Relaxed point defects in C3Al8N4 (R3m)

Each is one defect in a periodic cell, named by the atoms that it adds and removes. Nearby atoms may have rearranged, and its site needn't be the most stable one. Unless it was free, the lattice is the bulk crystal's, which may come from another functional.

One N vacancy (Al72C27N35), relaxed in r2SCAN:
134
Lattice="4.8279 8.3621 0 -9.6557 0 0 -8.0464 12.0786 18.3103" pbc="T T T"
C -8.046 2.788 0.012
C -4.828 2.787 0.009
C -1.608 2.787 0.011
C -6.436 5.575 0.012
C -3.218 5.576 0.011
C 0 5.575 0.012
C -4.827 8.362 0.012
C -1.609 8.362 0.012
C 1.61 8.363 0.012
Al -8.046 0.929 1.1
Al -4.827 0.93 1.107
Al -1.609 0.93 1.108
Al -6.436 3.717 1.107
Al -3.218 3.717 1.096
Al 0 3.717 1.108
Al -4.827 6.504 1.108
Al -1.609 6.504 1.108
Al 1.61 6.504 1.099
C -9.655 3.715 2.991
C -6.439 3.715 2.99
C -3.219 3.716 2.971
C -8.047 6.504 2.975
C -4.828 6.506 2.99
C -1.61 6.506 2.991
C -6.436 9.29 2.99
C -3.219 9.291 2.982
C -0.002 9.29 2.99
Al -8.047 2.78 3.406
Al -4.823 2.79 3.414
Al -1.615 2.79 3.414
Al -6.442 5.577 3.413
Al -3.219 5.569 3.414
Al 0.004 5.577 3.414
Al -4.822 8.366 3.406
Al -1.616 8.366 3.406
Al 1.609 8.356 3.413
Al -9.664 3.718 5.264
Al -6.429 3.718 5.264
Al -3.219 3.716 5.289
Al -8.047 6.504 5.283
Al -4.826 6.495 5.264
Al -1.612 6.495 5.264
Al -6.444 9.297 5.264
Al -3.219 9.291 5.327
Al 0.005 9.297 5.264
C -9.656 5.575 5.564
C -6.438 5.575 5.564
C -3.219 5.575 5.564
C -8.047 8.361 5.564
C -4.832 8.36 5.588
C -1.606 8.36 5.588
C -6.438 11.149 5.564
C -0.001 11.149 5.564
C -3.219 11.154 5.588
Al -9.653 5.576 7.533
Al -6.441 5.576 7.533
Al -3.219 5.57 7.533
Al -4.952 8.29 7.522
Al -1.486 8.291 7.522
Al -8.047 8.358 7.533
Al -6.441 11.151 7.533
Al 0.003 11.151 7.533
Al -3.219 11.292 7.522
N -11.26 6.493 8.172
N -8.047 6.504 8.162
N -4.833 6.493 8.172
N -9.644 9.292 8.172
N -6.449 9.292 8.172
N -8.047 12.078 8.16
N -4.835 12.088 8.172
N -1.603 12.088 8.172
Al -9.65 9.295 10.048
Al -6.443 9.295 10.048
Al -3.219 9.291 10.009
Al -8.047 12.079 10.036
Al -4.834 12.082 10.048
Al -1.603 12.082 10.048
Al -6.438 14.859 10.048
Al -3.219 14.866 10.04
Al 0 14.859 10.048
N -11.27 8.365 10.616
N -8.047 8.361 10.635
N -4.823 8.365 10.616
N -9.655 11.15 10.631
N -6.438 11.15 10.631
N -3.219 11.143 10.616
N -8.047 13.936 10.631
N -4.827 13.937 10.635
N -1.61 13.937 10.635
Al -14.479 8.365 12.507
Al -11.269 8.365 12.507
Al -8.046 8.36 12.514
Al -12.874 11.145 12.507
Al -9.655 11.15 12.512
Al -6.438 11.15 12.512
Al -11.267 13.938 12.514
Al -8.046 13.936 12.512
Al -4.826 13.938 12.514
N -12.874 9.291 13.095
N -9.658 9.291 13.093
N -6.435 9.29 13.093
N -11.267 12.077 13.093
N -8.046 12.079 13.098
N -4.826 12.077 13.093
N -9.655 14.869 13.093
N -6.438 14.869 13.093
N -3.219 14.866 13.099
Al -14.483 12.078 14.977
Al -11.266 12.078 14.977
Al -8.046 12.079 14.98
Al -12.874 14.866 14.981
Al -9.655 14.867 14.977
Al -6.437 14.867 14.977
Al -11.264 17.653 14.977
Al -8.046 17.654 14.979
Al -4.829 17.653 14.977
N -12.874 11.149 15.556
N -9.656 11.149 15.555
N -6.436 11.15 15.555
N -11.264 13.937 15.554
N -8.046 13.938 15.555
N -4.829 13.936 15.554
N -9.655 16.725 15.555
N -6.437 16.724 15.556
N -3.218 16.725 15.554
Al -14.483 13.937 17.436
Al -11.264 13.935 17.436
Al -8.047 13.938 17.436
Al -12.875 16.726 17.436
Al -9.654 16.725 17.436
Al -6.437 16.723 17.437
Al -11.264 19.511 17.436
Al -8.047 19.513 17.437
Al -4.827 19.512 17.437
